Relaxed crystal structures

MgHgS2 (Pmn21), relaxed in r2SCAN+rVV10:
{"group": "Pmn2_1", "cell": {"a": 4.086, "b": 8.126, "c": 5.769}, "sites": [["Mg", "2a", 0, 0.1222, 0], ["Hg", "2a", 0, 0.6341, 0.0075], ["S", "2a", 0, 0.3682, 0.2409], ["S", "2a", 0, 0.8884, 0.2675]]}

MgHgTe2 (Pmn21), relaxed in r2SCAN+rVV10:
{"group": "Pmn2_1", "cell": {"a": 4.597, "b": 9.136, "c": 6.482}, "sites": [["Mg", "2a", 0, 0.1233, 0], ["Hg", "2a", 0, 0.6265, 0.0037], ["Te", "2a", 0, 0.3719, 0.2497], ["Te", "2a", 0, 0.8796, 0.2585]]}

CaHgSe2 (Pmn21), relaxed in r2SCAN+rVV10:
{"group": "Pmn2_1", "cell": {"a": 4.499, "b": 8.915, "c": 6.321}, "sites": [["Ca", "2a", 0, 0.1473, 0], ["Hg", "2a", 0, 0.6255, 0.0213], ["Se", "2a", 0, 0.3923, 0.2899], ["Se", "2a", 0, 0.8804, 0.2392]]}
